Relaxed structures: Fm-3m Al(111) on Pm-3m ScAl3(100)

22 cells of Al(111) on 9 of ScAl3(100), with [2-53] along [010]; the film is strained by +0.6% and −1.2% in the plane and +0.4% along its normal. The learned potential PET-MAD placed the film on the substrate, for up to three pairs of terminations. DFT then relaxed up to 6 Å on each side of the interface, with the rest of the substrate held and the rest of the film rigid, and the same atoms of each slab alone.

The interface (Al213Sc27), relaxed in r2SCAN+rVV10:
240
Lattice="-12.2383 0 0 -4.0794 -12.2383 0 0 0 38.4" pbc="T T F"
Al -14.278 -10.194 7.139
Al -10.199 -10.194 7.139
Al -6.12 -10.194 7.139
Al -10.199 -6.114 7.139
Al -6.12 -6.114 7.139
Al -2.04 -6.114 7.139
Al -10.199 -2.035 7.139
Al -6.12 -2.035 7.139
Al -2.04 -2.035 7.139
Sc -12.239 -12.235 7.161
Sc -8.159 -12.235 7.161
Sc -4.08 -12.235 7.161
Sc -12.239 -8.156 7.161
Sc -8.159 -8.156 7.161
Sc -4.08 -8.156 7.161
Sc -12.239 -4.076 7.161
Sc -8.159 -4.076 7.161
Sc -4.08 -4.076 7.161
Al -14.276 -12.232 9.168
Al -10.197 -12.232 9.168
Al -6.117 -12.232 9.168
Al -12.238 -10.195 9.168
Al -8.159 -10.195 9.168
Al -4.079 -10.195 9.168
Al -14.276 -8.152 9.168
Al -10.197 -8.152 9.168
Al -6.117 -8.152 9.168
Al -12.238 -6.116 9.168
Al -8.159 -6.116 9.168
Al -4.079 -6.116 9.168
Al -10.197 -4.073 9.168
Al -6.117 -4.073 9.168
Al -2.038 -4.073 9.168
Al -12.238 -2.037 9.168
Al -8.158 -2.037 9.168
Al -4.079 -2.037 9.168
Al -14.277 -10.197 11.236
Al -10.198 -10.197 11.236
Al -6.118 -10.197 11.236
Sc -12.238 -8.158 11.243
Sc -8.159 -8.158 11.243
Sc -4.08 -8.158 11.243
Al -10.198 -6.117 11.236
Al -6.118 -6.117 11.236
Al -2.039 -6.117 11.236
Sc -12.239 -4.079 11.243
Sc -8.159 -4.079 11.243
Sc -4.08 -4.079 11.243
Al -10.198 -2.038 11.236
Al -6.118 -2.038 11.236
Al -2.039 -2.038 11.236
Sc -8.159 0.001 11.243
Sc -4.08 0.001 11.243
Sc 0 0.001 11.243
Al -14.285 -12.236 13.29
Al -10.207 -12.236 13.288
Al -12.244 -10.204 13.289
Al -8.159 -10.198 13.281
Al -4.074 -10.189 13.287
Al -14.271 -8.156 13.292
Al -10.194 -8.16 13.285
Al -6.109 -8.157 13.29
Al -12.232 -6.123 13.277
Al -8.15 -6.113 13.276
Al -4.072 -6.121 13.286
Al -10.197 -4.075 13.277
Al -6.118 -4.078 13.281
Al -2.041 -4.083 13.28
Al -12.246 -2.038 13.272
Al -8.162 -2.032 13.281
Al -4.089 -2.046 13.275
Al -2.048 0.001 13.282
Sc -4.101 -12.231 15.295
Sc -12.221 -8.166 15.314
Sc -4.051 -8.152 15.331
Sc -8.138 -8.129 15.302
Al -10.183 -6.108 15.336
Sc -12.234 -4.083 15.297
Sc -8.15 -4.071 15.3
Sc -4.085 -4.078 15.311
Al -2.046 -2.051 15.332
Sc -8.187 -0.003 15.328
Sc -4.102 -0.033 15.302
Al -14.28 -10.197 15.407
Al -10.187 -10.204 15.362
Al -6.135 -10.193 15.363
Al -14.257 -6.122 15.357
Al -6.093 -6.106 15.371
Al -10.222 -2.035 15.352
Al -6.146 -2.046 15.364
Al -8.162 -10.2 17.297
Al -10.134 -8.104 17.335
Al -10.197 -4.083 17.35
Al -12.297 -2.074 17.339
Al -2.086 -0.057 17.319
Al -14.438 -12.199 17.419
Al -12.13 -10.256 17.418
Al -4.195 -10.154 17.403
Al -14.15 -8.19 17.431
Al -6.124 -8.072 17.4
Al -12.164 -6.088 17.358
Al -8.169 -6.061 17.387
Al -3.992 -6.114 17.406
Al -6.14 -4.051 17.41
Al -2.014 -4.082 17.363
Al -4.049 -2.098 17.399
Al -8.267 -2.017 17.395
Al -6.115 -0.1 17.404
Al -10.059 -5.832 19.538
Al -12.247 -4.099 19.537
Al -2.189 -2.358 19.55
Al -7.817 -7.492 19.716
Al -5.274 -6.341 19.728
Al -2.633 -5.223 19.744
Al -4.795 -3.534 19.744
Al -9.597 -2.989 19.739
Al -6.971 -1.873 19.707
Al -4.436 -0.706 19.724
Al -10.782 -11.271 19.79
Al -15.517 -10.799 19.807
Al -13.054 -9.62 19.819
Al -5.551 -9.144 19.779
Al -3.068 -7.979 19.811
Al -12.688 -6.91 19.811
Al -7.444 -4.692 19.752
Al -11.791 -1.301 19.803
Al -9.192 -0.217 19.783
Al -5.887 -11.857 19.868
Al -8.169 -10.223 19.887
Al -10.448 -8.575 19.876
Al -8.431 -5.96 22.028
Al -13.227 -5.376 22.031
Al -10.645 -4.3 21.983
Al -3.201 -3.712 22.026
Al -8.028 -3.168 22.046
Al -12.859 -2.63 21.991
Al -5.423 -2.056 22.021
Al -2.837 -0.969 22.038
Al -4.306 -12.081 22.101
Al -9.153 -11.528 22.092
Al -13.959 -10.974 22.083
Al -6.542 -10.398 22.102
Al -11.397 -9.848 22.108
Al -3.961 -9.302 22.091
Al -8.781 -8.725 22.101
Al -13.627 -8.166 22.11
Al -6.2 -7.617 22.064
Al -11.009 -7.037 22.065
Al -3.611 -6.488 22.07
Al -5.821 -4.833 22.051
Al -10.242 -1.516 22.056
Al -7.645 -0.406 22.066
Al -7.54 -11.694 24.377
Al -12.362 -11.138 24.377
Al -4.944 -10.581 24.377
Al -9.766 -10.025 24.377
Al -14.587 -9.469 24.377
Al -7.169 -8.912 24.377
Al -11.991 -8.356 24.377
Al -4.574 -7.8 24.377
Al -9.395 -7.244 24.377
Al -14.216 -6.687 24.377
Al -6.799 -6.131 24.377
Al -11.62 -5.575 24.377
Al -4.203 -5.018 24.377
Al -9.024 -4.462 24.377
Al -1.607 -3.906 24.377
Al -6.428 -3.349 24.377
Al -11.249 -2.793 24.377
Al -3.832 -2.237 24.377
Al -8.653 -1.681 24.377
Al -1.236 -1.124 24.377
Al -6.057 -0.568 24.377
Al -10.878 -0.012 24.377
Al -5.933 -11.879 26.683
Al -10.755 -11.323 26.683
Al -15.576 -10.767 26.683
Al -8.159 -10.21 26.683
Al -12.98 -9.654 26.683
Al -5.562 -9.098 26.683
Al -10.384 -8.542 26.683
Al -2.966 -7.985 26.683
Al -7.788 -7.429 26.683
Al -12.609 -6.873 26.683
Al -5.192 -6.316 26.683
Al -10.013 -5.76 26.683
Al -2.596 -5.204 26.683
Al -7.417 -4.648 26.683
Al -12.238 -4.091 26.683
Al -4.821 -3.535 26.683
Al -9.642 -2.979 26.683
Al -2.225 -2.422 26.683
Al -7.046 -1.866 26.683
Al -11.867 -1.31 26.683
Al -4.45 -0.753 26.683
Al -9.271 -0.197 26.683
Al -4.32 -12.059 28.985
Al -9.141 -11.502 28.985
Al -13.963 -10.946 28.985
Al -6.545 -10.39 28.985
Al -11.367 -9.833 28.985
Al -3.949 -9.277 28.985
Al -8.771 -8.721 28.985
Al -13.592 -8.165 28.985
Al -6.175 -7.608 28.985
Al -10.996 -7.052 28.985
Al -3.579 -6.496 28.985
Al -8.4 -5.939 28.985
Al -13.221 -5.383 28.985
Al -5.804 -4.827 28.985
Al -10.625 -4.271 28.985
Al -3.208 -3.714 28.985
Al -8.029 -3.158 28.985
Al -12.85 -2.602 28.985
Al -5.433 -2.045 28.985
Al -10.254 -1.489 28.985
Al -2.837 -0.933 28.985
Al -7.658 -0.377 28.985
Al -7.534 -11.687 31.308
Al -12.355 -11.131 31.308
Al -4.938 -10.574 31.308
Al -9.759 -10.018 31.308
Al -14.58 -9.462 31.308
Al -7.163 -8.906 31.308
Al -11.984 -8.349 31.308
Al -4.567 -7.793 31.308
Al -9.388 -7.237 31.308
Al -14.209 -6.68 31.308
Al -6.792 -6.124 31.308
Al -11.613 -5.568 31.308
Al -4.196 -5.011 31.308
Al -9.017 -4.455 31.308
Al -1.6 -3.899 31.308
Al -6.421 -3.343 31.308
Al -11.242 -2.786 31.308
Al -3.825 -2.23 31.308
Al -8.646 -1.674 31.308
Al -1.229 -1.117 31.308
Al -6.05 -0.561 31.308
Al -10.871 -0.005 31.308

The strained slab of Fm-3m Al(111) alone (Al132), relaxed in r2SCAN+rVV10:
132
Lattice="-12.2383 0 0 -4.0794 -12.2383 0 0 0 25.6" pbc="T T F"
Al -5.942 -11.892 7.021
Al -10.763 -11.336 7.021
Al -15.584 -10.78 7.021
Al -8.167 -10.223 7.021
Al -12.988 -9.667 7.021
Al -5.571 -9.111 7.021
Al -10.392 -8.554 7.021
Al -2.975 -7.998 7.021
Al -7.796 -7.442 7.021
Al -12.617 -6.886 7.021
Al -5.2 -6.329 7.021
Al -10.021 -5.773 7.021
Al -2.604 -5.217 7.021
Al -7.425 -4.66 7.021
Al -12.246 -4.104 7.021
Al -4.829 -3.548 7.021
Al -9.65 -2.991 7.021
Al -2.233 -2.435 7.021
Al -7.054 -1.879 7.021
Al -11.875 -1.323 7.021
Al -4.458 -0.766 7.021
Al -9.279 -0.21 7.021
Al -4.33 -12.073 9.345
Al -9.151 -11.517 9.345
Al -13.973 -10.961 9.345
Al -6.555 -10.405 9.345
Al -11.376 -9.848 9.345
Al -3.959 -9.292 9.345
Al -8.78 -8.736 9.345
Al -13.602 -8.179 9.345
Al -6.184 -7.623 9.345
Al -11.006 -7.067 9.345
Al -3.588 -6.51 9.345
Al -8.41 -5.954 9.345
Al -13.231 -5.398 9.345
Al -5.814 -4.842 9.345
Al -10.635 -4.285 9.345
Al -3.218 -3.729 9.345
Al -8.039 -3.173 9.345
Al -12.86 -2.616 9.345
Al -5.443 -2.06 9.345
Al -10.264 -1.504 9.345
Al -2.847 -0.948 9.345
Al -7.668 -0.391 9.345
Al -7.544 -11.69 11.647
Al -12.365 -11.133 11.647
Al -4.948 -10.577 11.647
Al -9.769 -10.021 11.647
Al -14.59 -9.464 11.647
Al -7.173 -8.908 11.647
Al -11.994 -8.352 11.647
Al -4.577 -7.796 11.647
Al -9.398 -7.239 11.647
Al -14.219 -6.683 11.647
Al -6.802 -6.127 11.647
Al -11.623 -5.57 11.647
Al -4.206 -5.014 11.647
Al -9.027 -4.458 11.647
Al -1.61 -3.901 11.647
Al -6.431 -3.345 11.647
Al -11.252 -2.789 11.647
Al -3.835 -2.233 11.647
Al -8.656 -1.676 11.647
Al -1.239 -1.12 11.647
Al -6.061 -0.564 11.647
Al -10.882 -0.007 11.647
Al -5.937 -11.875 13.954
Al -10.758 -11.319 13.954
Al -15.579 -10.762 13.954
Al -8.162 -10.206 13.954
Al -12.983 -9.65 13.954
Al -5.566 -9.094 13.954
Al -10.387 -8.537 13.954
Al -2.97 -7.981 13.954
Al -7.791 -7.425 13.954
Al -12.612 -6.868 13.954
Al -5.195 -6.312 13.954
Al -10.016 -5.756 13.954
Al -2.599 -5.199 13.954
Al -7.42 -4.643 13.954
Al -12.241 -4.087 13.954
Al -4.824 -3.531 13.954
Al -9.645 -2.974 13.954
Al -2.228 -2.418 13.954
Al -7.049 -1.862 13.954
Al -11.871 -1.306 13.954
Al -4.453 -0.749 13.954
Al -9.275 -0.193 13.954
Al -4.324 -12.054 16.256
Al -9.145 -11.498 16.256
Al -13.966 -10.942 16.256
Al -6.549 -10.385 16.256
Al -11.37 -9.829 16.256
Al -3.953 -9.273 16.256
Al -8.774 -8.716 16.256
Al -13.595 -8.16 16.256
Al -6.178 -7.604 16.256
Al -10.999 -7.048 16.256
Al -3.582 -6.491 16.256
Al -8.403 -5.935 16.256
Al -13.224 -5.379 16.256
Al -5.807 -4.822 16.256
Al -10.628 -4.266 16.256
Al -3.211 -3.71 16.256
Al -8.032 -3.154 16.256
Al -12.853 -2.597 16.256
Al -5.436 -2.041 16.256
Al -10.257 -1.485 16.256
Al -2.84 -0.928 16.256
Al -7.661 -0.372 16.256
Al -7.537 -11.683 18.579
Al -12.358 -11.126 18.579
Al -4.941 -10.57 18.579
Al -9.762 -10.014 18.579
Al -14.583 -9.458 18.579
Al -7.166 -8.901 18.579
Al -11.987 -8.345 18.579
Al -4.57 -7.789 18.579
Al -9.391 -7.232 18.579
Al -14.213 -6.676 18.579
Al -6.795 -6.12 18.579
Al -11.617 -5.564 18.579
Al -4.199 -5.007 18.579
Al -9.021 -4.451 18.579
Al -1.603 -3.895 18.579
Al -6.425 -3.338 18.579
Al -11.246 -2.782 18.579
Al -3.829 -2.226 18.579
Al -8.65 -1.669 18.579
Al -1.232 -1.113 18.579
Al -6.054 -0.557 18.579
Al -10.875 -0.001 18.579

The interface (Al213Sc27), relaxed in r2SCAN+rVV10:
240
Lattice="-12.2383 0 0 -4.0794 -12.2383 0 0 0 38.4" pbc="T T F"
Al -14.28 -12.236 7.096
Al -10.2 -12.236 7.096
Al -6.121 -12.236 7.096
Al -12.238 -10.201 7.097
Al -8.158 -10.201 7.097
Al -4.079 -10.201 7.097
Al -14.28 -8.157 7.096
Al -10.2 -8.157 7.096
Al -6.121 -8.157 7.096
Al -12.238 -6.122 7.097
Al -8.158 -6.122 7.097
Al -4.079 -6.122 7.097
Al -10.2 -4.077 7.096
Al -6.121 -4.077 7.096
Al -2.042 -4.077 7.096
Al -12.238 -2.042 7.097
Al -8.158 -2.042 7.097
Al -4.079 -2.042 7.097
Al -14.279 -10.198 9.138
Al -10.199 -10.198 9.138
Al -6.12 -10.198 9.138
Al -10.199 -6.118 9.138
Al -6.12 -6.118 9.138
Al -2.04 -6.118 9.138
Al -10.199 -2.039 9.138
Al -6.12 -2.039 9.138
Al -2.041 -2.039 9.138
Sc -12.24 -8.16 9.197
Sc -8.161 -8.16 9.197
Sc -4.081 -8.16 9.197
Sc -12.24 -4.08 9.197
Sc -8.161 -4.08 9.197
Sc -4.081 -4.08 9.197
Sc -8.161 -0.001 9.197
Sc -4.081 -0.001 9.197
Sc -0.002 -0.001 9.197
Al -12.241 -10.2 11.226
Al -8.161 -10.2 11.226
Al -4.082 -10.2 11.226
Al -14.278 -8.158 11.226
Al -10.198 -8.158 11.226
Al -6.119 -8.158 11.226
Al -12.241 -6.12 11.226
Al -8.161 -6.12 11.226
Al -4.082 -6.12 11.226
Al -10.198 -4.079 11.226
Al -6.119 -4.079 11.226
Al -2.039 -4.079 11.226
Al -12.241 -2.041 11.226
Al -8.161 -2.041 11.226
Al -4.082 -2.041 11.226
Al -10.198 0.001 11.226
Al -6.119 0.001 11.226
Al -2.039 0.001 11.226
Al -10.2 -6.119 13.249
Sc -4.077 -12.235 13.269
Al -14.278 -10.202 13.276
Al -10.196 -10.208 13.277
Al -6.113 -10.2 13.269
Sc -12.238 -8.174 13.275
Sc -8.155 -8.162 13.265
Sc -4.077 -8.164 13.278
Al -14.277 -6.127 13.255
Al -6.121 -6.115 13.259
Sc -12.243 -4.075 13.262
Sc -8.161 -4.068 13.272
Sc -4.084 -4.077 13.274
Al -10.201 -2.032 13.276
Al -6.123 -2.035 13.271
Al -2.046 -2.036 13.267
Sc -8.162 0.001 13.285
Sc -4.082 -0.003 13.269
Al -6.118 -12.233 15.32
Al -12.227 -10.213 15.336
Al -8.126 -10.204 15.318
Al -4.072 -10.198 15.338
Al -14.256 -8.172 15.345
Al -10.184 -8.168 15.29
Al -6.114 -8.121 15.304
Al -12.234 -6.132 15.296
Al -8.175 -6.103 15.301
Al -4.079 -6.124 15.308
Al -10.217 -4.074 15.294
Al -6.152 -4.07 15.341
Al -2.04 -4.12 15.294
Al -12.264 -2.032 15.317
Al -8.173 -2.031 15.335
Al -4.093 -2.037 15.324
Al -14.303 -12.212 15.37
Al -6.089 -0.026 15.369
Al -10.105 -10.203 17.207
Al -2.034 -2.136 17.201
Al -10.29 -2.027 17.197
Al -6.136 -10.09 17.25
Sc -8.16 -8.079 17.338
Al -14.274 -6.135 17.34
Al -10.21 -6.128 17.295
Al -6.135 -6.105 17.324
Sc -12.244 -4.162 17.345
Sc -4.111 -4.104 17.308
Al -14.23 -10.18 17.405
Sc -12.151 -8.155 17.353
Sc -4.043 -8.134 17.359
Sc -8.268 -4.089 17.379
Al -6.162 -2.076 17.402
Sc -8.14 -0.001 17.413
Sc -4.204 -12.175 17.472
Sc -3.95 -0.052 17.467
Al -5.832 -8.127 19.574
Al -10.308 -7.698 19.625
Al -7.873 -6.282 19.619
Al -12.51 -6.049 19.582
Al -10.092 -4.645 19.638
Al -2.377 -4.224 19.593
Al -10.915 -10.411 19.702
Al -3.515 -9.819 19.714
Al -8.237 -9.481 19.741
Al -5.094 -5.331 19.748
Al -4.66 -2.53 19.674
Al -9.459 -1.966 19.679
Al -2.18 -1.382 19.736
Al -13.477 -11.479 19.83
Al -5.975 -11.005 19.757
Al -2.991 -7.029 19.809
Al -6.955 -0.903 19.846
Al -13.12 -8.752 19.881
Al -7.25 -3.618 19.921
Al -12.185 -2.955 19.855
Al -8.554 -12.071 20.137
Al -11.835 -0.334 20.129
Al -6.553 -9.406 22.022
Al -8.772 -7.744 22.035
Al -6.186 -6.655 21.983
Al -10.983 -6.09 21.966
Al -3.165 -2.749 22.027
Al -11.716 -11.628 22.116
Al -13.987 -9.98 22.117
Al -11.357 -8.864 22.068
Al -3.971 -8.302 22.099
Al -13.58 -7.204 22.076
Al -3.542 -5.534 22.052
Al -8.399 -4.981 22.085
Al -13.202 -4.437 22.052
Al -5.743 -3.884 22.11
Al -10.58 -3.3 22.068
Al -8.009 -2.187 22.111
Al -6.853 -12.202 22.169
Al -4.33 -11.035 22.167
Al -9.159 -10.5 22.159
Al -0.609 -1.658 22.181
Al -5.432 -1.118 22.183
Al -10.194 -0.52 22.17
Al -10.113 -11.831 24.409
Al -14.934 -11.275 24.409
Al -7.517 -10.719 24.409
Al -12.338 -10.162 24.409
Al -4.921 -9.606 24.409
Al -9.742 -9.05 24.409
Al -14.563 -8.494 24.409
Al -7.146 -7.937 24.409
Al -11.967 -7.381 24.409
Al -4.55 -6.825 24.409
Al -9.371 -6.268 24.409
Al -1.954 -5.712 24.409
Al -6.775 -5.156 24.409
Al -11.596 -4.6 24.409
Al -4.179 -4.043 24.409
Al -9 -3.487 24.409
Al -1.583 -2.931 24.409
Al -6.404 -2.374 24.409
Al -11.225 -1.818 24.409
Al -3.808 -1.262 24.409
Al -8.629 -0.706 24.409
Al -1.212 -0.149 24.409
Al -8.506 -12.017 26.716
Al -13.327 -11.46 26.716
Al -5.91 -10.904 26.716
Al -10.731 -10.348 26.716
Al -3.314 -9.792 26.716
Al -8.135 -9.235 26.716
Al -12.956 -8.679 26.716
Al -5.539 -8.123 26.716
Al -10.36 -7.566 26.716
Al -2.943 -7.01 26.716
Al -7.764 -6.454 26.716
Al -12.585 -5.898 26.716
Al -5.168 -5.341 26.716
Al -9.989 -4.785 26.716
Al -2.572 -4.229 26.716
Al -7.393 -3.672 26.716
Al -12.214 -3.116 26.716
Al -4.797 -2.56 26.716
Al -9.618 -2.004 26.716
Al -2.201 -1.447 26.716
Al -7.022 -0.891 26.716
Al -11.843 -0.335 26.716
Al -6.893 -12.196 29.018
Al -11.714 -11.64 29.018
Al -4.296 -11.084 29.018
Al -9.118 -10.527 29.018
Al -13.939 -9.971 29.018
Al -6.522 -9.415 29.018
Al -11.343 -8.858 29.018
Al -3.926 -8.302 29.018
Al -8.747 -7.746 29.018
Al -13.568 -7.189 29.018
Al -6.151 -6.633 29.018
Al -10.972 -6.077 29.018
Al -3.555 -5.521 29.018
Al -8.376 -4.964 29.018
Al -13.197 -4.408 29.018
Al -5.78 -3.852 29.018
Al -10.601 -3.295 29.018
Al -3.184 -2.739 29.018
Al -8.005 -2.183 29.018
Al -0.588 -1.627 29.018
Al -5.409 -1.07 29.018
Al -10.23 -0.514 29.018
Al -10.106 -11.825 31.341
Al -14.927 -11.268 31.341
Al -7.51 -10.712 31.341
Al -12.331 -10.156 31.341
Al -4.914 -9.599 31.341
Al -9.735 -9.043 31.341
Al -14.556 -8.487 31.341
Al -7.139 -7.931 31.341
Al -11.96 -7.374 31.341
Al -4.543 -6.818 31.341
Al -9.364 -6.262 31.341
Al -1.947 -5.705 31.341
Al -6.768 -5.149 31.341
Al -11.589 -4.593 31.341
Al -4.172 -4.037 31.341
Al -8.993 -3.48 31.341
Al -1.576 -2.924 31.341
Al -6.397 -2.368 31.341
Al -11.219 -1.811 31.341
Al -3.801 -1.255 31.341
Al -8.623 -0.699 31.341
Al -1.205 -0.142 31.341
